Relaxed point defects in Hg6Si2O7 (C2/m)

Each is one defect in a periodic cell, named by the atoms that it adds and removes. Nearby atoms may have rearranged, and its site needn't be the most stable one. Unless it was free, the lattice is the bulk crystal's, which may come from another functional.

Hg in place of one O atom (Hg25O27Si8, charge +2), loosely relaxed in r2SCAN+rVV10:
60
Lattice="-2.2013 7.523 5.5734 -2.2013 -7.523 5.5734 9.6089 0 5.6613" pbc="T T T"
O -0.086 0.071 0.276
O 1.619 -0.872 2.08
Hg -0.02 -2.958 2.802
Hg -0.027 2.397 3.069
Hg 0.662 -0.385 4.053
O 1.868 2.703 4.21
Si 2.147 4.078 5.084
Hg 3.05 1.121 5.203
Si 8.037 -0.011 5.284
Hg -0.961 -3.67 5.754
Hg -0.949 3.779 5.787
Hg 4.671 -0.695 6.015
O 1.182 -3.737 6.129
Si -0.742 0.012 6.06
O 1.101 4.117 6.337
Si -0.779 -7.346 6.408
O 6.951 -0.102 6.517
O -0.427 1.428 6.754
O -0.477 -1.305 6.946
O -0.526 -5.84 7.001
O 5.305 -2.543 6.998
O 5.276 2.449 7.01
Hg 1.49 -5.496 7.808
Hg 1.458 -1.714 7.781
Hg 1.387 1.769 7.869
Hg 7.199 1.967 7.852
Hg 7.295 -1.922 7.957
Hg 1.429 5.775 8.158
Hg 3.747 1.776 8.807
Hg -2.137 -1.853 8.851
Hg 3.73 -1.815 8.917
Hg 3.742 -5.727 9.005
Hg -2.198 1.567 8.988
Hg 3.854 5.796 8.978
O -0.233 4.519 9.262
O 5.723 -1.345 9.628
O -0.174 -2.173 9.663
O 5.688 1.343 9.66
O -0.232 1.959 9.827
O 5.758 6.174 9.921
O 5.604 -6.182 9.962
O 4.01 -3.627 10.531
Si 0.004 3.45 10.468
O 4.073 3.642 10.466
Si 5.876 -0.004 10.551
O -1.938 -0.169 10.779
Hg 6.126 -3.693 10.927
Hg 6.163 3.7 10.879
O 1.519 3.535 11.024
Hg 0.217 -0.111 11.127
O 7.391 0.003 11.124
O 1.455 -3.568 11.202
Hg 2.737 -0.019 11.509
Si 2.992 3.595 11.696
Si 2.964 -3.662 11.797
O 4.863 -0.041 11.827
O 3.21 2.333 12.698
O 3.18 -2.371 12.771
Hg 5.108 -1.911 13.57
Hg 5.084 1.805 13.605

Hg in place of one O atom (Hg25O27Si8, charge +4), loosely relaxed in r2SCAN+rVV10:
60
Lattice="-2.2013 7.523 5.5734 -2.2013 -7.523 5.5734 9.6089 0 5.6613" pbc="T T T"
O -0.007 -0.15 0.144
O 1.771 -0.516 2.163
Hg -0.008 1.969 3.268
Hg 0.038 -2.067 3.392
O 1.855 2.646 4.112
O 1.936 -2.647 4.236
O 0.406 0.04 4.78
Si 2.215 -4.011 5.108
Si 8.115 -0.228 5.084
Si 2.167 3.931 5.113
Hg 2.483 -0.071 5.311
Hg -0.87 -4.486 5.425
O -2.138 0.015 5.512
O 3.687 3.754 5.608
O 3.677 -3.907 5.778
Hg 4.957 -0.136 5.884
Hg -0.975 3.723 5.903
Si -0.607 0.09 6.052
Si -0.73 7.263 6.226
O 1.061 -4.169 6.288
Hg -2.383 -2.398 6.271
O 7.063 -0.152 6.31
O 1.111 3.942 6.366
O -0.421 1.464 6.901
O -0.464 -1.248 6.986
O 5.412 2.293 6.972
O 5.407 -2.431 7.104
Hg 1.54 1.834 7.825
Hg 1.446 -1.844 7.886
Hg 7.297 1.89 7.862
Hg 7.312 -2.044 8.013
Hg 1.396 5.673 8.325
Hg 3.886 -6.049 8.496
Hg 1.399 -5.482 8.514
Hg -1.898 1.869 8.659
Hg 3.846 1.724 8.842
Hg 3.888 5.478 8.776
Hg 3.807 -1.896 8.903
Hg -2.112 -1.896 9.035
O 5.803 -6.477 9.641
O 5.773 1.373 9.721
O -0.045 2.19 9.711
O -0.17 -2.208 9.821
O 5.731 -1.367 9.826
O 5.847 5.925 9.785
O 4.003 -3.923 10.344
O 4.04 3.682 10.528
Hg 6.061 -4.442 10.635
Si 5.932 0.037 10.621
O -1.831 0.001 10.704
Hg 0.377 0.014 11.036
Hg 6.136 3.657 10.985
Hg 2.878 -0.086 11.483
Si 3.032 -3.865 11.67
Si 3.022 3.716 11.816
O 4.97 0.034 11.956
O 3.31 -2.533 12.592
O 3.337 2.413 12.764
Hg 5.29 1.895 13.477
Hg 5.102 -1.988 13.638

Hg in place of one O atom (Hg25O27Si8, charge -2), loosely relaxed in r2SCAN+rVV10:
60
Lattice="-2.2013 7.523 5.5734 -2.2013 -7.523 5.5734 9.6089 0 5.6613" pbc="T T T"
Hg -0.078 3.019 2.943
Hg -0.022 -2.763 3.068
Hg -0.296 0.134 3.221
O 1.952 -2.646 4.071
O 1.944 2.565 4.125
Si 2.229 -3.886 5.091
Si 8.049 -0.039 5.084
Si 2.207 3.86 5.066
Hg 1.773 0.035 5.369
O -2.05 0.033 5.577
Hg 4.493 -0.026 5.731
O 9.543 -0.037 5.72
Hg -0.847 3.756 5.843
Hg -0.849 -3.73 5.923
O 6.896 -0.065 6.247
Si -0.613 0.037 6.324
O 1.294 -3.755 6.425
O 1.246 3.789 6.401
O -0.554 -6.183 7.072
O 5.306 -2.456 7.069
O -0.496 1.426 7.139
O 5.243 2.431 7.054
O -0.549 6.137 7.063
O -0.489 -1.332 7.162
Hg 7.277 1.846 7.749
Hg 7.308 -1.888 7.798
Hg 1.353 5.775 8.047
Hg 1.327 -5.765 8.093
Hg 1.487 -1.767 8.077
Hg 1.474 1.82 8.061
Hg 3.754 -5.724 8.918
Hg 3.897 -1.817 8.945
Hg -2.146 -1.708 8.91
Hg -2.153 1.815 8.939
Hg 3.874 1.769 8.909
Hg 3.765 5.702 8.911
O 5.899 -1.367 9.748
O 5.854 1.333 9.722
O 5.718 -6.204 9.767
O -0.197 -2.251 9.847
O 5.726 6.132 9.756
O -0.211 2.222 9.888
O 4.096 -3.756 10.523
O -1.878 -0.002 10.547
O 4.128 3.724 10.527
Si 6.041 -0.006 10.625
Hg 6.249 3.756 10.912
Hg 6.231 -3.862 11.011
O 1.546 -3.652 11.085
Hg 0.262 -0.021 11.062
O 1.583 3.662 11.066
Hg 2.802 -0.015 11.478
Si 2.999 -3.736 11.752
Si -2.952 -0.018 11.781
O 4.958 0.001 11.846
Si 3.035 3.716 11.756
O 3.182 -2.394 12.659
O 3.204 2.376 12.666
Hg 5.107 -1.878 13.509
Hg 5.111 1.875 13.546

Hg in place of one O atom (Hg25O27Si8, charge +3, atomic moments summing to 0.8 μB), loosely relaxed in r2SCAN+rVV10:
60
Lattice="-2.2013 7.523 5.5734 -2.2013 -7.523 5.5734 9.6089 0 5.6613" pbc="T T T"
O 1.754 -0.585 2.092
Hg -0.038 1.916 3.282
Hg 0.081 -2.032 3.384
O 1.883 2.528 4.073
O 1.971 -2.506 4.254
O 0.376 0.151 4.869
Si 2.163 3.848 5.033
Si 8.125 -0.275 5.058
Si 2.187 -3.837 5.183
Hg 2.468 -0.033 5.343
O -2.162 0.085 5.542
O 3.675 3.707 5.561
O -2.209 7.072 5.645
O 3.706 -3.822 5.716
Hg -1.838 -2.525 5.931
Hg 4.961 -0.162 5.88
Hg -0.984 3.749 5.859
Si -0.654 0.204 6.13
Hg -0.722 -5.096 6.215
O 7.07 -0.194 6.297
O 1.111 3.887 6.284
O 1.131 -3.803 6.455
O -0.472 -1.159 7.025
O -0.507 1.535 7.035
O 5.373 2.287 6.968
O 5.437 -2.46 7.135
Hg 1.464 -1.834 7.923
Hg 7.253 1.882 7.87
Hg 7.342 -2.038 8.03
Hg 1.428 1.896 7.958
Hg 1.379 5.772 8.139
Hg 1.451 -5.54 8.402
Hg 3.95 -6.02 8.655
Hg 3.845 5.494 8.711
Hg -2.157 -1.969 8.934
Hg 3.842 -1.872 8.922
Hg 3.799 1.766 8.856
Hg -2.056 2.018 8.861
O 5.751 5.97 9.648
O 5.859 -6.418 9.74
O -0.167 -2.333 9.684
O 5.728 1.372 9.717
O 5.761 -1.344 9.808
O -0.214 2.313 9.886
O 4.002 -3.999 10.299
O 4.042 3.717 10.508
O -1.824 -0.224 10.624
Si 5.917 0.045 10.635
Hg 6.158 -4.367 10.702
Hg 6.141 3.732 10.933
Hg 0.323 -0.077 10.987
Hg 2.823 -0.054 11.471
Si 3.02 -3.896 11.611
Si -2.955 -0.093 11.755
Si 3.029 3.722 11.8
O 4.923 0.03 11.941
O 3.306 -2.541 12.486
O 3.294 2.378 12.7
Hg 5.167 -2.077 13.429
Hg 5.252 1.931 13.457

Hg in place of one O atom (Hg25O27Si8, charge -1, atomic moments summing to 0.7 μB), loosely relaxed in r2SCAN+rVV10:
60
Lattice="-2.2013 7.523 5.5734 -2.2013 -7.523 5.5734 9.6089 0 5.6613" pbc="T T T"
Hg -0.054 2.975 2.946
Hg -0.002 -2.788 3.048
Hg -0.353 0.09 3.325
O 1.947 -2.658 4.075
O 1.92 2.619 4.099
Si 2.221 -3.914 5.077
Si 8.05 -0.033 5.107
Si 2.214 3.899 5.057
Hg 1.858 0.04 5.313
O -2.113 0.019 5.618
O 9.546 -0.028 5.733
Hg 4.563 -0.023 5.762
Hg -0.873 3.796 5.838
Hg -0.88 -3.784 5.88
O 6.919 -0.051 6.296
Si -0.632 0.028 6.26
O 1.238 -3.821 6.386
O 1.226 3.844 6.371
O -0.577 -6.182 7.118
O 5.335 -2.45 7.067
O -0.443 -1.353 7.062
O -0.457 1.416 7.055
O 5.319 2.436 7.055
O -0.563 6.153 7.113
Hg 7.316 -1.902 7.826
Hg 7.298 1.821 7.802
Hg 1.49 -1.805 8.006
Hg 1.481 1.843 7.997
Hg 1.328 -5.767 8.089
Hg 1.356 5.774 8.059
Hg 3.752 -5.744 8.931
Hg 3.886 -1.794 8.911
Hg -2.127 -1.708 8.881
Hg -2.133 1.782 8.904
Hg 3.877 1.783 8.889
Hg 3.764 5.713 8.93
O 5.86 -1.357 9.747
O 5.836 1.341 9.732
O 5.704 -6.201 9.787
O -0.173 -2.222 9.811
O -0.188 2.207 9.837
O 5.718 6.136 9.782
O 4.102 -3.733 10.516
O 4.111 3.706 10.532
O -1.88 -0.002 10.581
Si 5.995 -0.002 10.635
Hg 6.229 3.753 10.929
Hg 6.218 -3.8 10.955
O 1.546 -3.667 11.116
Hg 0.248 -0.008 11.061
O 1.556 3.656 11.121
Hg 2.786 -0.009 11.498
Si 3.022 -3.724 11.759
Si -2.958 -0.012 11.812
Si 3.03 3.708 11.772
O 4.919 0.004 11.859
O 3.212 -2.392 12.679
O 3.211 2.382 12.702
Hg 5.125 -1.859 13.546
Hg 5.117 1.867 13.568

Si in place of one Hg atom (Hg23O28Si9, charge +2), loosely relaxed in r2SCAN+rVV10:
60
Lattice="-2.2013 7.523 5.5734 -2.2013 -7.523 5.5734 9.6089 0 5.6613" pbc="T T T"
O 0.002 -0.081 0.074
O 1.367 0.993 2.081
Hg 0.007 -2.148 3.233
Si 0.517 1.556 3.371
O 1.549 2.709 3.907
O 1.887 -2.478 4.323
O 0.311 0.417 4.53
Si 2.105 3.891 4.958
Si 2.126 -3.917 5.098
Hg 3.073 -0.852 5.22
Si 8.067 -0.019 5.25
O 3.608 -3.862 5.73
Hg -1.077 -3.65 5.851
Si -0.623 0.127 5.91
Hg -1.022 3.728 5.883
Hg 4.927 0.623 6.19
O 1.011 -4.016 6.308
O 1.13 3.794 6.254
Si -0.787 7.408 6.389
O -0.257 -1.316 6.543
O 7.126 0.098 6.582
O -0.407 1.357 6.937
O 5.624 2.587 7.044
O 5.34 -2.451 7.076
O -0.517 5.974 7.091
Hg 1.437 -1.642 7.806
Hg 1.503 1.784 7.833
Hg 1.516 -5.579 7.914
Hg 7.248 -1.986 7.933
Hg 1.479 5.609 7.853
Hg 7.777 1.914 8.194
Hg -2.208 -1.892 8.83
Hg 3.77 -1.73 8.824
Hg 3.845 1.845 8.837
Hg -2.128 1.901 8.843
Hg 3.826 -5.848 8.962
Hg 3.747 5.735 9.005
O 5.806 1.393 9.62
O -0.179 2.377 9.628
O -0.243 -2.239 9.692
O 5.7 -1.31 9.703
O 5.705 -6.212 9.882
O 5.617 6.151 9.931
O 3.981 -3.687 10.345
O 3.971 3.654 10.535
Si 5.934 0.057 10.559
Hg 6.051 -3.725 10.893
O -1.85 0.313 10.904
Hg 6.095 3.718 10.942
O 1.447 -3.878 11.013
Hg 0.273 0.09 11.019
O 7.451 0.062 11.113
Hg 2.791 0.032 11.403
Si 2.973 -3.687 11.647
O 4.897 0.089 11.829
Si 2.951 3.686 11.826
O 3.111 -2.315 12.529
O 3.162 2.362 12.758
Hg 5.029 -1.889 13.476
Hg 5.104 1.919 13.586

Si in place of one Hg atom (Hg23O28Si9, charge -2), loosely relaxed in r2SCAN+rVV10:
60
Lattice="-2.2013 7.523 5.5734 -2.2013 -7.523 5.5734 9.6089 0 5.6613" pbc="T T T"
O 0.849 1.06 1.94
Si 0.213 1.699 3.277
Hg -0.009 -2.257 3.378
O 1.285 2.797 3.823
O 1.907 -2.645 4.233
O 0.04 0.523 4.387
Si 2.102 3.862 4.859
Hg 2.7 -0.225 5.079
Si 8.289 0.001 5.14
Si 2.176 -3.971 5.154
O 3.566 3.267 5.329
O 3.676 -3.822 5.745
Hg -0.99 3.9 5.83
Hg -0.988 -3.767 5.925
Si -0.646 0.175 5.862
Hg 5.25 0.254 5.859
O 1.143 3.887 6.185
O -0.09 -1.259 6.322
O 1.129 -4.019 6.409
Si -0.824 7.437 6.444
O 7.492 0.06 6.558
O -0.377 1.418 6.857
O 5.395 -2.312 7.04
O 5.497 2.492 7.083
O -0.605 6.031 7.206
Hg 1.481 -1.771 7.737
Hg 1.528 1.786 7.761
Hg 7.31 -1.916 7.972
Hg 1.382 5.615 8.039
Hg 7.546 2.233 8.153
Hg 1.381 -6.173 8.291
Hg -2.05 -1.102 8.661
Hg 3.851 1.798 8.793
Hg 3.774 -1.753 8.871
Hg -2.015 1.751 8.896
Hg 3.941 -5.808 8.993
Hg 3.743 5.804 8.97
O 0.029 -2.271 9.659
O 5.689 -1.318 9.814
O 5.726 1.373 9.76
O -0.064 2.238 9.762
O 5.673 6.247 9.777
O 5.985 -6.103 9.929
O 3.943 -3.736 10.421
O 4.008 3.699 10.554
Si 5.881 0.043 10.691
O -4.151 -0.301 10.899
Hg 6.13 3.785 10.898
Hg 6.054 -3.622 11.128
Hg 0.326 0.024 11.091
O 7.387 0.06 11.264
O -1.74 0.518 11.285
Hg 2.82 -0.106 11.538
Si 2.816 -3.83 11.633
Si 2.999 3.789 11.845
O 4.889 0.057 11.981
O 2.711 -2.441 12.438
O 3.235 2.535 12.862
Hg 5.07 -2.285 13.612
Hg 5.217 2.047 13.631

Si in place of one Hg atom (Hg23O28Si9, charge -1, atomic moments summing to 0.7 μB), loosely relaxed in r2SCAN+rVV10:
60
Lattice="-2.2013 7.523 5.5734 -2.2013 -7.523 5.5734 9.6089 0 5.6613" pbc="T T T"
O 0.917 1.069 1.969
Si 0.251 1.714 3.294
Hg 0.007 -2.264 3.381
O 1.326 2.818 3.828
O 1.914 -2.626 4.27
O 0.057 0.553 4.419
Hg 2.728 -0.166 4.947
Si 2.091 3.91 4.878
Si 2.174 -3.97 5.162
Si 8.246 -0.018 5.168
O 3.588 3.406 5.348
O 3.67 -3.859 5.765
Hg -0.995 -3.739 5.941
Si -0.649 0.182 5.886
Hg 5.207 0.253 5.946
Hg -1.005 3.87 5.853
O 1.134 3.888 6.201
O 1.113 -4.03 6.415
O -0.117 -1.257 6.371
Si -0.831 7.424 6.453
O 7.434 0.052 6.578
O -0.396 1.407 6.906
O 5.402 -2.344 7.035
O 5.522 2.514 7.076
O -0.608 6.027 7.224
Hg 1.514 -1.709 7.71
Hg 1.521 1.794 7.785
Hg 7.312 -1.966 7.974
Hg 1.38 5.613 8.028
Hg 7.566 2.251 8.14
Hg 1.396 -5.994 8.153
Hg -2.116 -1.342 8.685
Hg 3.865 1.791 8.783
Hg 3.794 -1.76 8.854
Hg -2.034 1.749 8.92
Hg 3.92 -5.836 8.991
Hg 3.73 5.798 8.988
O -0.049 -2.214 9.663
O 5.752 1.355 9.724
O 5.708 -1.339 9.796
O -0.086 2.245 9.762
O 5.661 6.216 9.801
O 5.935 -6.134 9.931
O 3.971 -3.736 10.401
O 4.001 3.676 10.538
Si 5.898 0.029 10.662
Hg 6.118 3.759 10.909
O -4.198 -0.293 10.952
Hg 6.073 -3.687 11.05
Hg 0.317 0.022 11.093
O -1.765 0.451 11.214
O 7.391 0.052 11.266
Hg 2.825 -0.05 11.507
Si 2.868 -3.795 11.633
Si 3.002 3.756 11.84
O 4.894 0.044 11.95
O 2.868 -2.407 12.474
O 3.251 2.497 12.849
Hg 5.017 -2.169 13.561
Hg 5.204 1.975 13.631

Si in place of one O atom (Hg24O27Si9, charge +2), loosely relaxed in r2SCAN+rVV10:
60
Lattice="-2.2013 7.523 5.5734 -2.2013 -7.523 5.5734 9.6089 0 5.6613" pbc="T T T"
Si 2.425 -1.462 3.137
Hg 0.108 2.138 3.314
Hg -0.625 -1.392 3.527
O 1.771 -2.835 3.705
O 2.062 2.35 4.194
Si 2.108 -3.957 4.91
O 0.326 0.029 4.903
Si 2.244 3.768 4.957
Hg 2.641 0.14 5.176
Si 8.267 0.246 5.304
O 3.682 3.851 5.695
Hg -1.014 -3.615 5.825
O -2.068 -6.987 5.899
Hg -0.969 3.769 5.94
Hg 5.109 0.266 5.979
O 1.13 -3.657 6.169
Si -0.739 0.067 6.175
O 1.184 3.876 6.234
O 7.205 0.164 6.558
O 5.185 -2.369 6.868
O -0.536 -1.29 7.035
O -0.508 1.427 7.027
O 5.443 2.548 7.131
O -0.654 6.36 7.353
Hg 1.076 -5.962 7.573
Hg 2.372 5.082 7.706
Hg 7.059 -2.124 7.752
Hg 1.442 -1.723 7.788
Hg 1.408 1.685 7.946
Hg 7.346 2.117 8.056
Hg 3.486 -5.735 8.778
Hg -2.122 -2.029 8.795
Hg 3.778 1.823 8.836
Hg -2.266 1.887 8.828
Hg 3.743 -1.71 8.878
Hg 4.202 5.967 9.26
O -0.152 -2.489 9.552
O 5.7 1.388 9.727
O 5.645 -6.097 9.843
O 5.646 -1.306 9.779
O -0.324 2.125 9.79
O 6.11 6.317 10.122
O 3.992 -3.73 10.426
O -1.896 -0.265 10.546
O 4.061 3.716 10.47
Si 5.858 0.051 10.654
Hg 6.103 -3.769 10.849
Hg 0.262 -0.149 10.841
O 1.459 3.741 10.862
Hg 6.139 3.626 11.028
O 7.374 0.065 11.232
Hg 2.732 0.023 11.482
Si 2.891 3.74 11.633
Si 3.041 -3.669 11.747
Si -2.755 0.138 11.853
O 4.828 0.105 11.929
O 3.224 -2.298 12.617
O 3.032 2.462 12.628
Hg 5.164 -1.916 13.462
Hg 4.94 2.012 13.583

Si in place of one O atom (Hg24O27Si9, charge +4), loosely relaxed in r2SCAN+rVV10:
60
Lattice="-2.2013 7.523 5.5734 -2.2013 -7.523 5.5734 9.6089 0 5.6613" pbc="T T T"
O 0.104 -0.088 0.665
Si 1.58 0.116 1.27
Hg -0.086 -2.595 2.812
O 1.773 -0.268 2.851
Si 1.852 0.261 4.4
O 2.351 1.785 4.554
Si 2.268 3.405 4.905
O 0.39 0.023 4.996
Hg 5.345 0.937 5.217
Si 8.311 0.038 5.417
Hg -1.266 -2.849 5.659
Hg 3.427 -1.11 5.683
Hg -0.919 3.606 5.819
O 1.205 -3.4 5.91
O 1.211 3.648 6.128
Si -0.751 0.111 6.169
O 7.107 0.149 6.551
Hg 0.242 -5.183 6.717
O 5.036 -2.286 6.754
O 5.289 2.484 6.907
O -0.553 1.465 7.03
O -0.637 -1.206 7.12
Hg 7.106 -1.794 7.87
Hg 1.842 5.049 7.918
Hg 1.393 1.648 7.958
Hg 7.321 2.022 7.984
Hg 1.237 -1.781 8.052
Hg 3.719 -5.824 8.365
Hg -2.27 -4.263 8.353
Hg 3.806 1.816 8.778
Hg 3.658 -1.794 8.918
Hg -2.202 1.766 8.857
O -0.239 4.323 8.894
O -0.395 -3.379 9.097
Hg 4.024 5.868 9.053
Hg -2.587 -1.338 9.471
O 5.649 -1.24 9.58
O 5.778 1.453 9.602
O 6.068 -6.193 10.022
O -0.383 1.908 10.034
O 5.909 6.206 10.092
O 4.008 -3.757 10.327
Si -0.041 3.495 10.296
Si 5.936 0.088 10.486
O 4.121 3.726 10.481
Hg 6.129 -4.006 10.734
O 1.512 3.595 10.773
O 1.487 -3.535 10.978
O 7.458 0.049 11.039
Hg 6.191 3.802 10.988
Hg 0.302 -0.179 11.333
Hg 2.845 -0.03 11.419
O -1.796 -0.771 11.49
Si 2.993 -3.65 11.608
Si 2.921 3.776 11.578
O 4.927 0.11 11.782
O 3.297 -2.351 12.551
O 3.12 2.559 12.662
Hg 5.19 -1.838 13.397
Hg 5.063 1.951 13.512

Si in place of one O atom (Hg24O27Si9, charge -2), loosely relaxed in r2SCAN+rVV10:
60
Lattice="-2.2013 7.523 5.5734 -2.2013 -7.523 5.5734 9.6089 0 5.6613" pbc="T T T"
Hg 0.02 -1.941 3.221
Hg 0.07 1.777 3.196
O 2.101 2.808 3.807
Si 0.69 -0.083 4.6
Si 2.206 3.917 4.951
Si 8.145 0.021 5.189
Hg 2.926 0.031 5.34
Hg -0.958 -3.694 5.771
Hg -0.962 3.722 5.798
O 1.167 -3.675 6.132
Hg 5.325 0.099 6.197
O 1.143 3.712 6.191
Si -0.799 0.012 6.291
O 7.438 0.037 6.65
O -0.507 -6.138 6.903
O -0.556 6.166 6.974
O 5.244 -2.484 7.063
O -0.619 1.388 7.147
O -0.615 -1.335 7.192
O 5.29 2.581 7.175
Hg 1.397 -5.651 7.855
Hg 7.275 -2.368 7.912
Hg 1.399 -1.764 7.893
Hg 1.38 1.795 7.894
Hg 1.346 5.692 7.936
Hg 7.327 2.441 8.014
Hg 3.71 -5.75 8.946
Hg -2.168 -1.913 8.923
Hg 3.747 -1.778 8.865
Hg 3.744 1.776 8.86
Hg -2.161 1.839 8.957
Hg 3.679 5.801 8.983
O -0.157 4.452 9.179
O 5.666 1.329 9.749
O -0.199 -2.158 9.818
O 5.66 -1.354 9.786
O 5.608 -6.165 9.881
O -0.203 2.005 9.91
O 5.588 6.2 9.9
O 4.003 -3.688 10.55
O -1.77 -0.07 10.461
Si 0.002 3.516 10.47
O 4.02 3.706 10.504
Si 5.854 0.001 10.665
O -4.274 0.007 10.881
Hg 6.14 3.752 10.941
Hg 6.13 -3.732 10.981
Hg 0.314 -0.08 11.027
O 1.482 3.61 11.103
O 1.466 -3.6 11.208
O 7.334 0.005 11.306
Hg 2.772 0.016 11.556
Si -2.864 -0.008 11.655
Si 2.952 -3.63 11.809
Si 2.95 3.684 11.751
O 4.86 0.028 11.966
O 3.161 -2.287 12.71
O 3.179 2.377 12.699
Hg 5.077 -1.916 13.644
Hg 5.097 1.979 13.636

Si in place of one O atom (Hg24O27Si9, charge +3, atomic moments summing to 0.7 μB), loosely relaxed in r2SCAN+rVV10:
60
Lattice="-2.2013 7.523 5.5734 -2.2013 -7.523 5.5734 9.6089 0 5.6613" pbc="T T T"
Si 2.473 -1.492 3.184
Hg 0.064 2.155 3.338
Hg -0.627 -1.432 3.517
O 1.765 -2.828 3.771
O 2.05 2.371 4.175
Si 2.095 -3.998 4.933
O 0.326 0.019 4.864
Si 2.225 3.786 4.951
Hg 2.608 0.17 5.174
Si 8.293 0.253 5.323
O 3.652 3.866 5.723
Hg -1.033 -3.623 5.822
Hg 5.113 0.284 5.877
Hg -0.999 3.759 5.908
O -2.048 -6.998 5.96
Si -0.74 0.056 6.139
O 1.104 -3.753 6.196
O 1.152 3.894 6.216
O 7.194 0.168 6.543
O 5.166 -2.323 6.839
O -0.526 -1.302 6.996
O -0.512 1.421 6.986
O 5.418 2.496 7.094
O -0.617 6.378 7.413
Hg 1.162 -5.972 7.626
Hg 7.045 -2.099 7.746
Hg 2.364 5.109 7.662
Hg 1.435 -1.73 7.768
Hg 1.394 1.697 7.898
Hg 7.318 2.1 8.059
Hg -2.097 -2.017 8.767
Hg 3.774 1.828 8.836
Hg -2.25 1.897 8.783
Hg 3.619 -5.75 8.859
Hg 3.731 -1.694 8.857
Hg 4.213 5.972 9.257
O -0.139 -2.465 9.547
O 5.675 1.389 9.739
O 5.621 -1.312 9.78
O -0.313 2.109 9.756
O 5.716 -6.068 9.869
O 6.13 6.337 10.119
O 3.964 -3.728 10.423
O 4.039 3.729 10.473
O -1.874 -0.255 10.574
Si 5.849 0.045 10.654
Hg 0.293 -0.139 10.831
Hg 6.089 -3.715 10.862
O 1.439 3.727 10.885
Hg 6.128 3.627 11.027
O 7.371 0.054 11.205
Hg 2.754 -0.005 11.475
Si 2.872 3.763 11.64
Si 3.018 -3.688 11.755
Si -2.745 0.088 11.868
O 4.832 0.095 11.945
O 3.215 -2.34 12.661
O 3.011 2.498 12.667
Hg 5.168 -1.919 13.479
Hg 4.958 2.034 13.568

Si in place of one O atom (Hg24O27Si9, charge -1, atomic moments summing to 0.6 μB), loosely relaxed in r2SCAN+rVV10:
60
Lattice="-2.2013 7.523 5.5734 -2.2013 -7.523 5.5734 9.6089 0 5.6613" pbc="T T T"
Hg 0.102 -2.104 3.031
Hg 0.152 1.903 3.045
O 2.119 2.586 3.963
Si 0.526 -0.094 4.461
Si 2.201 -3.911 4.955
Si 2.201 3.818 4.999
Si 8.136 0.03 5.203
Hg 2.767 -0.023 5.28
Hg -0.963 -3.68 5.785
Hg -0.96 3.69 5.803
Hg 5.206 0.093 6.111
O 1.148 -3.654 6.19
O 1.137 3.686 6.245
Si -0.816 -0.007 6.287
O 7.343 0.051 6.626
O -0.417 -6.142 6.858
O -0.465 6.162 6.912
O 5.293 -2.462 7.115
O -0.568 1.365 7.128
O -0.59 -1.354 7.171
O 5.324 2.561 7.199
Hg 1.463 -5.676 7.83
Hg 1.399 -1.768 7.915
Hg 1.405 1.767 7.916
Hg 1.432 5.72 7.87
Hg 7.257 -2.174 7.966
Hg 7.311 2.295 8.029
Hg -2.177 -2.006 8.882
Hg 3.76 -1.768 8.901
Hg 3.766 1.781 8.899
Hg -2.156 1.911 8.908
Hg 3.74 -5.738 8.965
Hg 3.714 5.801 9.001
O -0.135 4.691 9.337
O -0.229 -2.312 9.767
O 5.675 -1.332 9.808
O 5.688 1.351 9.799
O 5.636 -6.153 9.888
O -0.214 2.143 9.867
O 5.617 6.202 9.912
O -1.795 -0.061 10.344
O 4.028 3.743 10.532
O 4.013 -3.705 10.565
Si 5.829 0.014 10.714
Hg 0.277 -0.077 10.894
Hg 6.133 -3.734 10.98
O -4.295 0.02 10.963
Hg 6.144 3.763 10.96
O 1.469 -3.646 11.234
O 1.481 3.681 11.161
O 7.271 0.005 11.427
Hg 2.722 0.009 11.547
Si -2.826 -0.007 11.604
Si 2.961 -3.652 11.825
Si 2.965 3.715 11.783
O 4.791 0.028 11.978
O 3.151 -2.298 12.71
O 3.175 2.39 12.704
Hg 5.063 -1.923 13.631
Hg 5.087 1.982 13.618

O in place of one Hg atom (Hg23O29Si8, charge -2), loosely relaxed in r2SCAN+rVV10:
60
Lattice="-2.2013 7.523 5.5734 -2.2013 -7.523 5.5734 9.6089 0 5.6613" pbc="T T T"
Hg 0.057 -1.971 3.258
Hg 0.063 1.964 3.272
O 1.976 -2.718 3.94
O 1.98 2.691 3.973
O 0.061 -0.009 4.55
Si 2.238 -3.945 4.956
Si 2.238 3.939 4.964
Si 8.03 0 5.15
Hg -0.864 -3.758 5.868
O 9.488 0.007 5.853
Hg -0.864 3.769 5.874
Si -0.681 0.002 5.971
O 2.779 -0.007 5.958
Hg 4.769 0.003 6.053
O 1.243 -3.837 6.26
O 6.883 0.013 6.323
O 1.239 3.86 6.268
O -0.367 1.362 6.836
O -0.366 -1.343 6.857
O -0.508 -6.164 7.074
O 5.352 -2.468 7.102
O 5.355 2.492 7.136
O -0.512 6.198 7.1
Hg 1.696 -1.625 7.492
Hg 1.681 1.637 7.497
Hg 7.286 -2.03 7.974
Hg 7.292 2.04 7.993
Hg 1.389 -5.737 8.063
Hg 1.388 5.759 8.077
Hg -2.021 -1.924 8.717
Hg -2.026 1.916 8.731
Hg 3.779 -5.741 8.935
Hg 3.78 5.738 8.949
Hg 3.762 -1.838 8.986
Hg 3.765 1.815 8.971
O -0.154 -2.181 9.734
O -0.16 2.162 9.75
O 5.725 -6.19 9.79
O 5.737 1.333 9.835
O 5.726 6.171 9.815
O 5.738 -1.368 9.865
O -1.987 -0.009 10.46
O 4.124 -3.764 10.566
O 4.126 3.743 10.556
Si 5.877 -0.007 10.745
Hg 0.167 -0.01 10.92
Hg 6.239 -3.775 10.979
Hg 6.239 3.773 10.974
O 1.555 -3.653 11.105
O 1.557 3.652 11.09
Hg 2.65 0 11.506
O 7.301 0.003 11.499
Si 3.02 -3.708 11.783
Si -2.956 0.008 11.773
Si 3.02 3.715 11.772
O 4.764 0.009 11.956
O 3.212 -2.36 12.681
O 3.21 2.384 12.694
Hg 5.159 -1.929 13.541
Hg 5.157 1.939 13.545
